Relaxed surfaces of Mo4N3H (P63/mmc)

Miller indices refer to the conventional cell with roughly a = 2.9 Å, c = 21.4 Å. A slab's termination, or an adsorbate's site, needn't be the most stable one. Unless it was free, the lattice is the bulk crystal's, which may come from another functional.

A (10-10) slab (10 H, 40 Mo and 30 N atoms), relaxed in PBEsol:
80
Lattice="2.856 0 0 0 21.4352 0 0 0 26.9468" pbc="T T F"
H 0 10.609 7.281
N 0 5.373 7.522
Mo 1.428 9.577 8.137
Mo 1.428 1.142 8.162
Mo 1.428 4.037 8.26
Mo 1.428 6.706 8.255
N 1.428 13.307 8.302
N 1.428 18.864 8.287
N 0 2.51 8.802
N 0 8.226 8.848
Mo 0 11.907 8.881
Mo 0 20.244 8.852
Mo 0 14.584 9.132
Mo 0 17.574 9.111
N 1.428 16.081 9.586
H 1.428 10.734 9.719
H 1.428 21.404 9.702
N 1.428 5.374 9.84
Mo 0 1.174 10.515
Mo 0 3.961 10.58
Mo 0 6.795 10.573
Mo 0 9.577 10.555
N 0 13.192 10.62
N 0 18.927 10.635
N 1.428 2.51 11.389
N 1.428 8.227 11.413
Mo 1.428 11.847 11.392
Mo 1.428 14.664 11.435
Mo 1.428 17.475 11.424
Mo 1.428 20.289 11.364
H 0 0.009 12.219
N 0 5.358 12.237
N 0 16.069 12.232
H 0 10.712 12.251
Mo 1.428 1.15 13.049
Mo 1.428 3.959 13.046
Mo 1.428 6.768 13.052
Mo 1.428 9.57 13.082
N 1.428 13.233 13.063
N 1.428 18.909 13.05
N 0 2.515 13.884
N 0 8.191 13.896
Mo 0 11.867 13.898
Mo 0 14.677 13.901
Mo 0 17.485 13.895
Mo 0 20.288 13.864
N 1.428 5.351 14.715
H 1.428 10.726 14.728
N 1.428 16.076 14.709
H 1.428 21.43 14.696
Mo 0 3.947 15.512
Mo 0 6.757 15.523
N 0 18.945 15.534
Mo 0 1.13 15.554
Mo 0 9.571 15.583
N 0 13.228 15.558
N 1.428 2.474 16.327
N 1.428 8.209 16.312
Mo 1.428 11.892 16.431
Mo 1.428 14.679 16.367
Mo 1.428 17.513 16.374
Mo 1.428 20.294 16.392
N 0 16.091 17.107
H 0 0.017 17.228
H 0 10.686 17.245
N 0 5.364 17.361
Mo 1.428 3.866 17.815
Mo 1.428 6.857 17.836
Mo 1.428 1.189 18.065
Mo 1.428 9.527 18.095
N 1.428 13.227 18.145
N 1.428 18.944 18.099
N 0 2.589 18.645
N 0 8.146 18.66
Mo 0 14.755 18.687
Mo 0 17.423 18.692
Mo 0 11.859 18.785
Mo 0 20.295 18.81
N 1.428 16.09 19.425
H 1.428 21.327 19.666

A (10-10) slab (10 H, 40 Mo and 30 N atoms), relaxed in PBEsol:
80
Lattice="2.856 0 0 0 21.4352 0 0 0 27.7712" pbc="T T F"
N 1.428 13.252 7.503
N 1.428 18.901 7.503
Mo 0 11.935 8.162
Mo 0 20.217 8.162
Mo 0 14.597 8.3
Mo 0 17.556 8.3
H 1.428 0.295 8.42
H 1.428 10.423 8.42
N 1.428 16.076 8.785
N 1.428 5.359 9.162
Mo 0 1.113 9.705
Mo 0 9.604 9.705
N 0 13.164 9.806
N 0 18.989 9.806
Mo 0 4.01 9.893
Mo 0 6.708 9.893
N 1.428 2.48 10.476
N 1.428 8.238 10.476
Mo 1.428 11.849 10.596
Mo 1.428 14.675 10.604
Mo 1.428 17.477 10.604
Mo 1.428 20.304 10.596
H 0 0.013 11.429
H 0 10.705 11.429
N 0 16.076 11.41
N 0 5.359 11.478
Mo 1.428 1.157 12.199
Mo 1.428 3.936 12.207
Mo 1.428 6.782 12.207
Mo 1.428 9.561 12.199
N 1.428 13.24 12.247
N 1.428 18.913 12.247
N 0 2.508 13.047
N 0 8.21 13.047
Mo 0 11.868 13.055
Mo 0 14.674 13.08
Mo 0 17.478 13.08
Mo 0 20.284 13.055
H 1.428 0 13.886
N 1.428 5.359 13.87
H 1.428 10.718 13.886
N 1.428 16.076 13.901
Mo 0 1.151 14.716
Mo 0 3.957 14.691
Mo 0 6.761 14.691
Mo 0 9.567 14.716
N 0 13.225 14.724
N 0 18.927 14.724
N 1.428 2.522 15.525
N 1.428 8.195 15.525
Mo 1.428 11.875 15.572
Mo 1.428 14.653 15.565
Mo 1.428 17.5 15.565
Mo 1.428 20.278 15.572
H 0 10.731 16.342
N 0 16.076 16.293
H 0 21.422 16.342
N 0 5.359 16.361
Mo 1.428 1.132 17.175
Mo 1.428 3.958 17.168
Mo 1.428 6.76 17.168
Mo 1.428 9.586 17.175
N 1.428 13.198 17.296
N 1.428 18.955 17.296
Mo 0 14.728 17.878
Mo 0 17.425 17.878
N 0 2.446 17.965
N 0 8.272 17.965
Mo 0 11.831 18.066
Mo 0 20.322 18.066
N 1.428 16.076 18.61
N 1.428 5.359 18.986
H 1.428 11.012 19.352
H 1.428 21.14 19.352
Mo 0 3.88 19.471
Mo 0 6.838 19.471
Mo 0 1.218 19.61
Mo 0 9.5 19.61
N 1.428 2.534 20.268
N 1.428 8.184 20.268

A (10-11) slab (10 H, 40 Mo and 30 N atoms), relaxed in PBEsol with the first 29 atoms held:
80
Lattice="2.856 0 0 1.428 21.5774 0 0 0 27.1067" pbc="T T F"
Mo 1.428 19.671 11.373
Mo 1.428 6.053 11.462
N 2.856 15.403 11.711
N 2.856 1.747 11.795
Mo 1.428 8.835 11.783
N 1.428 12.488 12.204
H 2.856 20.727 12.325
N 2.856 7.388 12.446
N 1.428 4.473 12.939
Mo 2.856 11.042 12.867
N 1.428 18.129 12.855
Mo 2.856 13.823 13.188
Mo 2.856 0.206 13.277
Mo 2.856 16.605 13.509
Mo 2.856 2.987 13.598
H 1.428 9.796 13.553
Mo 2.856 19.387 13.83
Mo 2.856 5.769 13.919
Mo 2.856 8.551 14.24
N 1.428 15.12 14.168
N 1.428 1.463 14.252
N 2.856 12.205 14.661
H 1.428 20.443 14.782
N 1.428 7.104 14.903
Mo 1.428 10.758 15.324
N 2.856 17.846 15.312
N 2.856 4.189 15.396
Mo 1.428 13.54 15.645
Mo 2.856 21.5 15.734
N 1.428 13.033 7.505
Mo 2.856 11.645 8.007
H 1.428 10.116 8.098
N 1.428 18.626 8.128
N 1.428 5.025 8.262
Mo 2.856 0.753 8.432
Mo 2.856 14.272 8.454
Mo 2.856 3.625 8.827
Mo 2.856 17.242 8.778
Mo 2.856 19.927 8.856
N 1.428 15.693 9.098
Mo 2.856 6.293 9.155
N 1.428 2.031 9.25
Mo 2.856 9.17 9.294
N 2.856 12.682 9.777
H 1.428 20.977 9.834
N 1.428 7.728 9.908
Mo 1.428 11.291 10.42
N 2.856 18.415 10.462
N 2.856 4.748 10.559
Mo 1.428 14.11 10.745
Mo 1.428 0.498 10.774
Mo 1.428 3.254 11.12
H 2.856 10.058 11.128
Mo 1.428 16.888 11.071
Mo 1.428 2.704 16.039
H 2.856 9.536 15.979
Mo 1.428 16.347 15.992
Mo 1.428 19.112 16.321
Mo 1.428 5.485 16.365
N 2.856 14.848 16.544
N 2.856 1.159 16.669
Mo 1.428 8.301 16.686
N 1.428 11.867 17.202
N 2.856 6.91 17.329
H 2.856 20.181 17.271
Mo 2.856 10.425 17.812
Mo 2.856 13.306 17.948
N 1.428 17.567 17.859
N 1.428 3.908 18.018
Mo 1.428 21.252 18.24
Mo 2.856 2.365 18.329
Mo 2.856 15.97 18.277
Mo 2.856 5.322 18.658
Mo 2.856 18.836 18.707
N 1.428 14.569 18.845
N 1.428 0.987 18.987
H 1.428 9.479 19.004
Mo 2.856 7.949 19.099
N 1.428 6.566 19.606
H 1.428 19.765 19.673

A (10-12) slab (10 H, 40 Mo and 30 N atoms), relaxed in PBEsol with the first 32 atoms held:
80
Lattice="2.856 0 0 0 21.9986 0 0 0 27.6702" pbc="T T F"
Mo 0 11.201 11.567
N 1.428 1.528 11.873
Mo 0 5.844 12.023
H 1.428 9.887 12.11
H 0 20.886 12.11
Mo 0 13.93 12.197
N 1.428 18.246 12.347
Mo 0 8.573 12.653
Mo 0 16.658 12.827
N 1.428 7.061 13.15
Mo 1.428 21.83 13.174
N 0 4.109 13.315
N 1.428 15.108 13.315
N 0 12.157 13.48
Mo 0 19.387 13.456
Mo 1.428 2.559 13.804
Mo 1.428 10.645 13.977
N 0 0.972 14.283
Mo 1.428 5.288 14.433
H 0 9.331 14.52
H 1.428 20.33 14.52
Mo 1.428 13.373 14.607
N 0 17.69 14.757
Mo 1.428 8.017 15.063
Mo 1.428 16.102 15.237
N 0 6.505 15.56
Mo 0 21.273 15.584
N 1.428 3.553 15.725
N 0 14.552 15.725
N 1.428 11.6 15.89
Mo 1.428 18.83 15.866
Mo 0 2.003 16.214
H 0 0.087 7.324
N 1.428 19.139 7.7
Mo 0 17.677 8.286
Mo 1.428 0.905 8.38
Mo 0 20.388 8.549
N 1.428 16.207 8.579
N 0 5.181 8.728
N 0 13.248 8.818
Mo 1.428 3.714 9.138
H 0 10.302 9.206
Mo 1.428 11.84 9.223
N 0 2.087 9.346
H 1.428 21.397 9.615
Mo 1.428 6.325 9.76
Mo 1.428 14.489 9.754
N 0 18.817 9.971
Mo 1.428 9.192 10.224
Mo 1.428 17.177 10.458
N 0 7.687 10.649
Mo 0 0.382 10.712
N 0 15.658 10.921
N 1.428 4.647 10.981
Mo 1.428 19.951 11.011
N 1.428 12.667 11.081
Mo 0 3.093 11.368
Mo 0 10.08 16.417
N 1.428 0.422 16.635
Mo 0 4.733 16.831
H 1.428 8.802 16.915
H 0 19.816 16.947
Mo 0 12.819 17
N 1.428 17.13 17.252
Mo 0 7.497 17.479
Mo 0 15.536 17.525
N 1.428 6.035 17.952
N 1.428 14.068 18.149
Mo 1.428 20.746 18.055
Mo 0 18.317 18.178
N 0 2.972 18.287
Mo 1.428 1.403 18.441
N 0 11.034 18.423
Mo 1.428 9.458 18.834
N 0 21.946 18.931
Mo 1.428 4.312 19.088
Mo 1.428 12.366 19.158
Mo 1.428 6.866 19.834
H 0 8.388 19.904
N 0 5.433 20.175

A (20-21) slab (18 H, 72 Mo and 54 N atoms), relaxed in PBEsol with the first 56 atoms held:
144
Lattice="2.856 0 0 1.428 42.9416 0 0 0 26.6176" pbc="T T F"
N 1.428 2.278 11.242
H 1.428 31.957 11.303
N 2.856 18.694 11.363
N 1.428 7.947 11.569
Mo 2.856 22.366 11.575
N 1.428 37.307 11.611
Mo 2.856 25.162 11.736
Mo 1.428 11.619 11.781
Mo 1.428 14.414 11.942
Mo 2.856 27.957 11.898
H 1.428 42.657 11.92
Mo 1.428 17.21 12.103
Mo 2.856 30.753 12.059
N 2.856 5.065 12.228
Mo 1.428 20.006 12.265
N 2.856 34.425 12.271
H 2.856 10.415 12.537
N 1.428 23.677 12.476
N 2.856 40.094 12.598
Mo 1.428 0.824 12.81
N 2.856 15.765 12.846
N 1.428 29.347 12.804
Mo 1.428 3.62 12.971
Mo 1.428 33.018 13.015
Mo 1.428 6.415 13.132
H 2.856 21.115 13.154
Mo 1.428 35.814 13.177
Mo 1.428 9.211 13.294
Mo 1.428 38.61 13.338
N 1.428 12.883 13.505
N 2.856 26.465 13.463
Mo 1.428 41.405 13.499
N 2.856 2.135 13.711
N 1.428 18.552 13.832
H 2.856 31.814 13.772
N 2.856 7.805 14.038
Mo 1.428 22.224 14.044
N 2.856 37.164 14.08
Mo 1.428 25.019 14.206
Mo 2.856 11.476 14.25
Mo 2.856 14.272 14.411
Mo 1.428 27.815 14.367
H 2.856 42.514 14.389
Mo 1.428 30.61 14.528
Mo 2.856 17.068 14.573
N 1.428 4.923 14.698
Mo 2.856 19.863 14.734
N 1.428 34.282 14.74
N 2.856 23.535 14.946
H 1.428 10.272 15.006
N 1.428 39.951 15.067
Mo 2.856 0.682 15.279
N 1.428 15.622 15.315
N 2.856 29.204 15.273
Mo 2.856 3.477 15.44
Mo 2.856 32.876 15.485
N 2.856 5.347 7.524
N 2.856 34.703 7.544
H 2.856 10.592 7.584
N 2.856 40.313 7.837
Mo 1.428 1.092 7.933
Mo 1.428 33.344 8.126
Mo 1.428 3.973 8.182
Mo 1.428 6.641 8.334
H 2.856 31.822 8.315
Mo 1.428 9.517 8.383
Mo 1.428 35.99 8.422
Mo 1.428 41.656 8.485
Mo 1.428 38.971 8.575
N 2.856 2.417 8.656
N 1.428 13.216 8.766
N 2.856 26.741 8.788
N 2.856 8.125 9.018
N 2.856 37.447 8.984
N 1.428 18.791 9.064
Mo 1.428 22.511 9.206
Mo 2.856 11.795 9.266
Mo 1.428 25.375 9.429
H 2.856 42.77 9.4
Mo 1.428 28.063 9.589
Mo 1.428 30.936 9.559
Mo 2.856 14.459 9.653
Mo 2.856 20.125 9.73
N 1.428 5.211 9.835
Mo 2.856 17.436 9.795
N 1.428 34.482 9.834
H 1.428 10.579 10.047
N 2.856 23.817 9.966
N 1.428 15.921 10.219
N 1.428 40.249 10.181
Mo 2.856 0.987 10.285
N 2.856 29.537 10.267
Mo 2.856 3.766 10.497
Mo 2.856 6.594 10.643
Mo 2.856 33.128 10.554
H 1.428 21.221 10.668
Mo 2.856 35.957 10.724
Mo 2.856 9.376 10.798
Mo 2.856 38.758 10.887
Mo 2.856 41.567 10.994
N 2.856 12.995 11.071
N 1.428 26.607 11.085
Mo 2.856 6.275 15.587
H 1.428 20.991 15.636
Mo 2.856 35.662 15.655
Mo 2.856 9.099 15.751
Mo 2.856 38.487 15.827
N 2.856 12.695 16.046
Mo 2.856 41.271 16
N 1.428 1.969 16.145
N 1.428 26.318 16.093
H 1.428 31.635 16.248
N 2.856 18.416 16.367
N 1.428 7.747 16.473
Mo 2.856 24.802 16.502
N 1.428 37.03 16.473
Mo 2.856 22.106 16.559
Mo 1.428 11.296 16.747
Mo 2.856 27.772 16.684
Mo 1.428 14.168 16.752
Mo 1.428 16.859 16.913
H 1.428 42.394 16.888
Mo 1.428 19.729 17.145
Mo 2.856 30.434 17.062
N 1.428 23.457 17.236
N 2.856 4.79 17.331
N 2.856 34.117 17.275
N 2.856 15.487 17.568
N 1.428 29.033 17.569
N 2.856 39.825 17.626
Mo 1.428 3.271 17.735
Mo 1.428 0.58 17.797
Mo 1.428 6.24 17.893
Mo 1.428 32.725 17.863
H 2.856 10.408 17.988
Mo 1.428 35.597 17.967
H 2.856 20.698 18.071
Mo 1.428 38.268 18.131
Mo 1.428 8.886 18.18
Mo 1.428 41.139 18.401
N 2.856 1.929 18.47
N 2.856 7.534 18.766
N 2.856 36.886 18.782
H 2.856 42.119 19.314

A (0001) slab (2 H, 8 Mo and 6 N atoms), relaxed in PBEsol with the first 8 atoms held:
16
Lattice="2.856 0 0 -1.428 2.4734 0 0 0 34.8567" pbc="T T F"
N 0 0 12.649
Mo 1.428 0.824 14.049
N 0 1.649 15.488
Mo 1.428 0.824 16.849
H 0 0 18.008
Mo 0 1.649 19.166
N 1.428 0.824 20.527
Mo 0 1.649 21.966
H 0 0 7.416
Mo 1.428 0.824 8.507
N 0 1.649 9.83
Mo 1.428 0.824 11.258
N 0 0 23.385
Mo 0 1.649 24.765
N 1.428 0.824 26.229
Mo 0 1.649 27.524

A (20-23) slab (18 H, 72 Mo and 54 N atoms), relaxed in PBEsol with the first 60 atoms held:
144
Lattice="2.856 0 0 1.428 43.5077 0 0 0 27.3514" pbc="T T F"
Mo 1.428 8.435 11.537
Mo 2.856 32.542 11.526
H 2.856 42.242 11.531
Mo 1.428 19.277 11.74
N 2.856 14.997 11.836
Mo 2.856 24.459 11.8
N 1.428 39.619 11.914
Mo 2.856 35.301 12.003
N 2.856 6.953 12.117
H 1.428 31.26 12.141
N 1.428 12.059 12.164
Mo 2.856 27.219 12.278
N 1.428 4.015 12.445
N 1.428 22.901 12.367
Mo 2.856 38.06 12.481
Mo 1.428 43.243 12.541
Mo 2.856 10.577 12.744
H 2.856 20.278 12.75
Mo 2.856 29.978 12.756
Mo 2.856 2.495 13.019
Mo 2.856 40.82 12.959
N 1.428 17.654 13.133
N 1.428 36.54 13.055
Mo 2.856 13.336 13.222
N 1.428 28.496 13.336
H 1.428 9.295 13.359
N 2.856 33.602 13.383
Mo 2.856 5.254 13.497
N 1.428 0.936 13.586
Mo 2.856 16.096 13.7
N 2.856 25.558 13.664
Mo 1.428 21.278 13.76
Mo 2.856 8.013 13.974
Mo 1.428 32.12 13.963
H 1.428 41.82 13.969
Mo 2.856 18.855 14.177
Mo 1.428 24.038 14.238
N 1.428 14.575 14.273
Mo 1.428 34.879 14.441
N 2.856 39.197 14.351
N 1.428 6.531 14.554
N 2.856 11.637 14.601
H 2.856 30.838 14.578
Mo 1.428 26.797 14.715
N 2.856 22.479 14.804
N 2.856 3.593 14.882
Mo 1.428 37.639 14.918
Mo 2.856 42.821 14.979
Mo 1.428 10.155 15.182
H 1.428 19.856 15.187
Mo 1.428 29.556 15.193
Mo 1.428 40.398 15.396
Mo 1.428 2.073 15.456
N 2.856 36.118 15.492
N 2.856 17.232 15.57
Mo 1.428 12.915 15.659
H 2.856 8.873 15.796
N 2.856 28.074 15.773
N 1.428 33.18 15.82
Mo 1.428 4.832 15.934
N 1.428 12.867 7.503
H 1.428 9.932 7.943
Mo 2.856 11.454 7.924
N 1.428 18.419 8.441
Mo 2.856 14.049 8.525
N 2.856 34.419 8.718
Mo 2.856 6.007 8.901
Mo 2.856 16.999 9.012
Mo 1.428 22.107 8.963
N 2.856 26.381 9.037
Mo 2.856 8.924 9.073
H 2.856 31.476 9.149
Mo 1.428 33.009 9.136
N 1.428 15.435 9.243
Mo 2.856 19.676 9.242
Mo 1.428 24.944 9.52
N 1.428 7.373 9.569
N 2.856 39.969 9.642
Mo 1.428 35.606 9.733
N 2.856 12.39 9.754
N 2.856 23.335 9.849
N 2.856 4.363 10.005
Mo 1.428 27.594 9.986
Mo 1.428 0.129 10.204
Mo 1.428 38.534 10.209
Mo 1.428 10.955 10.307
H 1.428 20.669 10.279
Mo 1.428 30.466 10.29
N 2.856 36.981 10.463
Mo 1.428 41.213 10.454
Mo 1.428 2.936 10.714
Mo 1.428 13.756 10.801
N 2.856 18.076 10.759
N 2.856 28.988 10.819
H 2.856 9.683 10.95
N 1.428 33.954 10.968
N 2.856 1.361 11.072
Mo 1.428 5.675 11.082
Mo 1.428 16.516 11.278
Mo 2.856 21.715 11.283
N 1.428 25.977 11.312
N 2.856 0.492 15.976
N 1.428 25.142 16.088
Mo 1.428 15.697 16.16
Mo 2.856 20.85 16.231
Mo 1.428 7.623 16.407
Mo 2.856 31.673 16.393
H 2.856 41.415 16.422
N 2.856 14.167 16.632
Mo 2.856 23.654 16.625
Mo 1.428 18.44 16.667
Mo 2.856 34.519 16.756
N 1.428 38.774 16.857
N 2.856 6.19 16.969
N 1.428 11.154 17.12
N 1.428 22.035 17.209
Mo 2.856 26.373 17.182
Mo 2.856 37.172 17.22
N 1.428 3.153 17.479
H 1.428 30.592 17.456
Mo 1.428 42.427 17.454
Mo 2.856 9.677 17.647
Mo 2.856 29.052 17.563
Mo 2.856 1.599 17.703
H 2.856 19.483 17.706
N 1.428 35.728 17.715
Mo 2.856 39.993 17.771
Mo 2.856 12.554 17.948
N 1.428 27.668 18.047
N 1.428 16.81 18.126
Mo 2.856 4.531 18.207
N 1.428 0.181 18.276
Mo 2.856 15.197 18.422
N 2.856 24.72 18.454
Mo 1.428 20.55 18.714
Mo 2.856 7.129 18.799
H 1.428 8.662 18.789
Mo 1.428 23.27 18.825
H 1.428 40.858 18.796
N 1.428 13.758 18.913
Mo 2.856 18.044 19.021
N 1.428 5.719 19.223
N 2.856 21.844 19.493
H 1.428 18.92 20.03

A (10-13) slab (10 H, 40 Mo and 30 N atoms), relaxed in PBEsol with the first 29 atoms held:
80
Lattice="2.856 0 0 1.428 22.6831 0 0 0 26.3566" pbc="T T F"
Mo 2.856 6.336 11.241
N 2.856 1.828 11.425
Mo 2.856 11.711 11.357
N 1.428 4.78 11.575
Mo 1.428 0.235 11.746
N 1.428 15.987 11.965
H 2.856 18.638 12.01
N 1.428 21.288 12.055
Mo 2.856 14.358 12.273
N 2.856 9.812 12.444
N 1.428 12.765 12.594
Mo 1.428 2.881 12.662
Mo 1.428 8.256 12.778
H 2.856 6.892 13.178
Mo 2.856 17.004 13.189
Mo 1.428 19.463 13.168
Mo 1.428 5.527 13.578
Mo 1.428 10.902 13.694
N 1.428 1.019 13.763
N 2.856 3.971 13.912
Mo 1.428 22.109 14.084
N 2.856 15.178 14.302
H 1.428 17.829 14.347
N 2.856 20.479 14.392
Mo 1.428 13.548 14.61
N 1.428 9.003 14.782
N 2.856 11.956 14.931
Mo 2.856 2.072 15
Mo 2.856 7.447 15.115
N 1.428 17.353 7.429
N 2.856 11.375 7.933
Mo 2.856 15.831 7.865
H 2.856 8.417 8.003
N 1.428 14.342 8.006
Mo 1.428 9.933 8.181
Mo 1.428 4.364 8.253
Mo 2.856 18.489 8.392
Mo 1.428 20.987 8.566
Mo 1.428 7.226 8.893
Mo 1.428 12.504 9
N 1.428 2.563 9.067
N 2.856 5.615 9.12
Mo 2.856 1.03 9.531
H 1.428 19.359 9.57
N 2.856 22.112 9.565
N 2.856 16.783 9.671
Mo 1.428 15.113 9.969
N 1.428 10.561 10.122
Mo 2.856 3.676 10.346
N 2.856 13.554 10.275
Mo 2.856 9.045 10.441
H 1.428 7.666 10.848
Mo 1.428 17.808 10.814
Mo 2.856 20.29 10.779
H 1.428 6.116 15.508
Mo 2.856 18.645 15.539
Mo 1.428 16.188 15.574
Mo 2.856 4.736 15.916
Mo 2.856 10.106 16.011
N 2.856 0.22 16.083
N 1.428 3.217 16.234
Mo 2.856 21.346 16.383
N 1.428 19.662 16.694
Mo 2.856 12.749 16.828
N 1.428 14.359 16.756
H 2.856 17.061 16.769
N 2.856 8.166 17.237
N 1.428 11.222 17.295
Mo 1.428 1.265 17.359
Mo 1.428 6.553 17.463
Mo 2.856 15.434 17.838
Mo 1.428 17.956 17.943
Mo 1.428 9.418 18.102
Mo 1.428 3.842 18.174
H 2.856 5.359 18.348
N 2.856 2.4 18.422
N 2.856 22.114 18.351
Mo 1.428 20.622 18.49
N 2.856 19.107 18.919
H 1.428 16.143 18.973

A (10-14) slab (10 H, 40 Mo and 30 N atoms), relaxed in PBEsol with the first 25 atoms held:
80
Lattice="2.856 0 0 0 23.6082 0 0 0 25.7072" pbc="T T F"
Mo 0 21.674 10.932
Mo 1.428 4.188 11.033
N 1.428 20.022 11.077
N 0 2.606 11.211
Mo 1.428 9.525 11.68
Mo 0 15.646 11.781
Mo 1.428 18.096 12.004
Mo 0 0.609 12.105
N 1.428 7.527 12.574
N 0 13.72 12.708
Mo 0 5.946 12.752
Mo 1.428 12.067 12.854
H 1.428 4.549 13.015
N 0 10.451 13.015
H 1.428 16.353 13.015
N 0 22.255 13.015
Mo 1.428 20.638 13.177
Mo 0 3.151 13.279
N 0 18.986 13.323
N 1.428 1.57 13.457
Mo 0 8.488 13.926
Mo 1.428 14.61 14.027
Mo 0 17.059 14.249
Mo 1.428 23.181 14.351
N 0 6.491 14.82
Mo 0 17.598 7.304
Mo 1.428 20.016 7.573
Mo 0 2.515 7.872
H 1.428 6.596 8.032
N 1.428 9.553 8.24
N 0 15.76 8.234
Mo 0 8.092 8.347
N 0 0.641 8.516
H 1.428 18.32 8.458
N 0 12.533 8.579
Mo 1.428 14.03 8.572
N 0 21.066 8.662
N 1.428 3.683 8.844
Mo 0 5.311 8.784
Mo 1.428 22.663 8.812
Mo 0 10.587 9.403
Mo 1.428 16.649 9.507
Mo 0 19.141 9.711
Mo 1.428 1.619 9.878
N 0 8.517 10.338
Mo 1.428 6.969 10.503
N 1.428 14.762 10.482
Mo 0 13.089 10.605
H 0 5.555 10.77
N 1.428 11.494 10.781
H 0 17.389 10.771
N 1.428 23.29 10.786
Mo 1.428 4.908 15.04
N 1.428 12.709 14.963
Mo 0 11.037 15.121
N 1.428 9.413 15.243
N 1.428 21.226 15.248
H 0 3.54 15.269
H 0 15.296 15.346
Mo 0 19.638 15.398
Mo 1.428 2.127 15.533
N 1.428 17.942 15.518
N 0 0.585 15.697
Mo 1.428 7.48 16.189
Mo 0 13.523 16.307
Mo 1.428 16.076 16.583
Mo 0 22.128 16.627
Mo 1.428 10.118 17.15
N 1.428 5.421 17.211
N 0 11.604 17.165
Mo 0 3.79 17.27
Mo 1.428 18.685 17.407
N 0 20.195 17.425
N 0 8.471 17.509
H 1.428 14.251 17.462
Mo 0 1.008 17.688
N 0 17.131 17.675
N 1.428 23.156 17.794
H 1.428 2.506 18.015
Mo 0 6.602 18.176

A (10-17) slab (12 H, 48 Mo and 36 N atoms), relaxed in PBEsol with the first 35 atoms held:
96
Lattice="2.856 0 0 1.428 27.554 0 0 0 25.6436" pbc="T T F"
H 2.856 16.675 10.657
N 2.856 9.398 11.138
Mo 2.856 14.738 11.212
N 1.428 26.679 11.319
Mo 1.428 11.005 11.377
Mo 1.428 0.702 11.533
Mo 2.856 7.273 11.541
H 2.856 2.121 11.619
N 2.856 12.643 11.64
N 1.428 19.153 11.599
Mo 1.428 3.54 11.706
Mo 1.428 24.523 11.697
N 2.856 5.117 11.92
Mo 2.856 20.791 11.862
Mo 1.428 17.058 12.026
N 1.428 22.398 12.1
H 1.428 15.121 12.581
N 1.428 7.844 13.062
Mo 1.428 13.184 13.136
N 2.856 25.125 13.243
Mo 2.856 9.451 13.301
H 1.428 0.567 13.543
Mo 1.428 5.719 13.465
N 2.856 17.599 13.523
Mo 1.428 26.702 13.457
Mo 2.856 1.986 13.63
N 1.428 11.089 13.564
Mo 2.856 22.969 13.621
N 1.428 3.563 13.844
Mo 1.428 19.237 13.786
Mo 2.856 15.504 13.951
N 2.856 20.844 14.024
H 2.856 13.567 14.505
N 2.856 6.29 14.986
Mo 2.856 11.63 15.06
N 2.856 12.551 7.341
H 2.856 5.298 7.363
Mo 2.856 17.864 7.43
N 2.856 2.273 7.555
Mo 1.428 3.745 7.7
Mo 1.428 14.002 7.682
Mo 2.856 10.345 7.832
N 2.856 15.802 7.76
N 1.428 22.337 7.781
Mo 1.428 6.734 7.896
N 2.856 8.294 7.941
Mo 2.856 0.042 7.983
Mo 1.428 20.276 8.138
Mo 2.856 23.794 8.16
N 1.428 25.518 8.179
H 1.428 18.314 8.654
N 1.428 10.964 9.223
Mo 1.428 16.31 9.242
N 1.428 0.675 9.376
Mo 2.856 12.609 9.421
Mo 2.856 2.284 9.587
Mo 1.428 8.872 9.58
H 1.428 3.691 9.688
N 1.428 14.222 9.715
N 2.856 20.726 9.66
Mo 2.856 26.112 9.692
Mo 2.856 5.109 9.759
N 1.428 6.663 9.916
Mo 1.428 22.383 9.897
Mo 2.856 18.66 10.042
N 2.856 23.987 10.185
N 1.428 23.583 15.248
Mo 1.428 7.882 15.259
N 1.428 16.035 15.444
Mo 2.856 25.136 15.403
Mo 2.856 4.145 15.469
N 2.856 9.546 15.503
H 1.428 26.557 15.475
Mo 1.428 0.412 15.576
Mo 1.428 21.374 15.58
Mo 2.856 17.637 15.743
N 2.856 2.025 15.786
Mo 1.428 13.952 15.91
N 1.428 19.283 15.938
H 1.428 11.983 16.462
N 1.428 4.74 16.981
Mo 2.856 6.469 17.002
Mo 1.428 10.027 16.998
Mo 1.428 2.66 17.177
N 2.856 21.952 17.221
Mo 2.856 19.901 17.329
Mo 1.428 23.511 17.267
N 1.428 7.921 17.366
N 2.856 14.451 17.39
Mo 1.428 16.248 17.483
Mo 1.428 26.504 17.46
N 1.428 0.422 17.607
Mo 2.856 12.409 17.723
N 2.856 17.699 17.824
H 2.856 24.949 17.795
H 2.856 10.516 18.284
